Relaxed crystal structures

PtGeS (P213), relaxed in HSE06:
{"group": "P2_13", "cell": {"a": 5.873}, "sites": [["Pt", "4a", -0.0009, -0.0009, -0.0009], ["Ge", "4a", 0.6144, 0.6144, 0.6144], ["S", "4a", 0.3859, 0.3859, 0.3859]]}

Pb3GeS4 (R3m), relaxed in HSE06:
{"group": "R3m", "cell": {"a": 8.45, "c": 10.11}, "sites": [["Ge", "3a", 0, 0, 0.04], ["Pb", "9b", 0.4983, 0.5017, 0.0153], ["S", "9b", -0.1428, 0.1428, 0.1627], ["S", "3a", 0, 0, 0.5111]]}

Pb4GeS5 (P1), relaxed in HSE06:
{"group": "P1", "cell": {"a": 7.206, "b": 7.413, "c": 5.957, "alpha": 65.27, "beta": 65.2, "gamma": 79}, "sites": [["Ge", "1a", 0.02, 0.06, 0.01], ["Pb", "1a", 0.2143, 0.6367, 0.5887], ["Pb", "1a", 0.4134, 0.2203, 0.2113], ["Pb", "1a", 0.6038, 0.83, 0.8059], ["Pb", "1a", 0.8244, 0.4335, 0.4002], ["S", "1a", 0.38, 0.1958, 0.7364], ["S", "1a", 0.8239, 0.3825, 0.9236], ["S", "1a", 0.0077, 0.0187, 0.4389], ["S", "1a", 0.6046, 0.7997, 0.3096], ["S", "1a", 0.2166, 0.5989, 0.1135]]}

Ca3GeS4 (R3m), relaxed in HSE06:
{"group": "R3m", "cell": {"a": 8.059, "c": 9.85}, "sites": [["Ge", "3a", 0, 0, 0.04], ["Ca", "9b", 0.4991, 0.5009, 0.0132], ["S", "9b", -0.1507, 0.1507, 0.1662], ["S", "3a", 0, 0, 0.5158]]}

Mg3GeS4 (R3m), relaxed in HSE06:
{"group": "R3m", "cell": {"a": 7.445, "c": 9.114}, "sites": [["Ge", "3a", 0, 0, 0.02], ["Mg", "9b", 0.5004, 0.4996, 0.009], ["S", "9b", -0.1609, 0.1609, 0.1693], ["S", "3a", 0, 0, 0.5083]]}

Ca6Ge2Se3S5 (R3m), relaxed in HSE06:
{"group": "R3m", "cell": {"a": 8.172, "c": 20.033}, "sites": [["Ge", "3a", 0, 0, 0.019], ["Ge", "3a", 0, 0, 0.5204], ["Ca", "9b", 0.5035, 0.4965, 0.003], ["Ca", "9b", 0.498, 0.502, 0.5085], ["Se", "9b", 0.156, -0.156, 0.0839], ["S", "9b", 0.1503, -0.1503, 0.5827], ["S", "3a", 0, 0, 0.2563], ["S", "3a", 0, 0, 0.7575]]}

Ca3Mg3Ge2S8 (R3m), relaxed in HSE06:
{"group": "R3m", "cell": {"a": 7.735, "c": 18.981}, "sites": [["Ge", "3a", 0, 0, 0.016], ["Ge", "3a", 0, 0, 0.5112], ["Ca", "9b", 0.5001, 0.4999, 0.0036], ["Mg", "9b", 0.5003, 0.4997, 0.5035], ["S", "9b", 0.152, -0.152, 0.0874], ["S", "9b", 0.1602, -0.1602, 0.5766], ["S", "3a", 0, 0, 0.2469], ["S", "3a", 0, 0, 0.7612]]}

SnGeS2 (Pmc21), relaxed in HSE06:
{"group": "Pmc2_1", "cell": {"a": 3.792, "b": 4.468, "c": 10.995}, "sites": [["Ge", "2a", 0, 0.8868, 0.13], ["Sn", "2b", 0.5, 0.3776, 0.3842], ["S", "2a", 0, 0.7717, 0.3429], ["S", "2b", 0.5, 0.2354, 0.1484]]}

Ca6Ge2Se3S5 (Pm), relaxed in HSE06:
{"group": "Pm", "cell": {"a": 4.075, "b": 4.028, "c": 22.98, "beta": 90.12}, "sites": [["Ge", "1a", 0.07, 0, 0.001], ["Se", "1b", 0.4885, 0.5, 0.004], ["Ge", "1b", 0.5735, 0.5, 0.1255], ["Se", "1a", 0.9917, 0, 0.1239], ["Ca", "1a", 0.0479, 0, 0.2552], ["Se", "1b", 0.5494, 0.5, 0.2526], ["Ca", "1b", 0.5536, 0.5, 0.3822], ["S", "1a", 0.0535, 0, 0.381], ["Ca", "1a", 0.0548, 0, 0.505], ["S", "1b", 0.5548, 0.5, 0.5053], ["Ca", "1b", 0.5562, 0.5, 0.629], ["S", "1a", 0.0563, 0, 0.6289], ["Ca", "1a", 0.058, 0, 0.7528], ["S", "1b", 0.558, 0.5, 0.7526], ["Ca", "1b", 0.5564, 0.5, 0.876], ["S", "1a", 0.0583, 0, 0.8773]]}

Ca6Ge2Se3S5 (Cm), relaxed in HSE06:
{"group": "Cm", "cell": {"a": 8.185, "b": 8.18, "c": 11.562, "beta": 90.23}, "sites": [["Ge", "2a", 0.027, 0, 0.0135], ["Ge", "2a", 0.9777, 0, 0.5192], ["Se", "4b", 0.2376, 0.2348, 0.0014], ["Se", "2a", 0.0062, 0, 0.2355], ["S", "4b", 0.28, 0.276, 0.5036], ["S", "2a", 1.0015, 0, 0.7296], ["Ca", "2a", 0.5013, 0, 0.0023], ["Ca", "2a", 0.5087, 0, 0.5024], ["Ca", "4b", 0.2545, 0.2501, 0.2575], ["Ca", "4b", 0.2549, 0.251, 0.7453], ["S", "2a", 0.5039, 0, 0.256], ["S", "2a", 0.5037, 0, 0.7493]]}
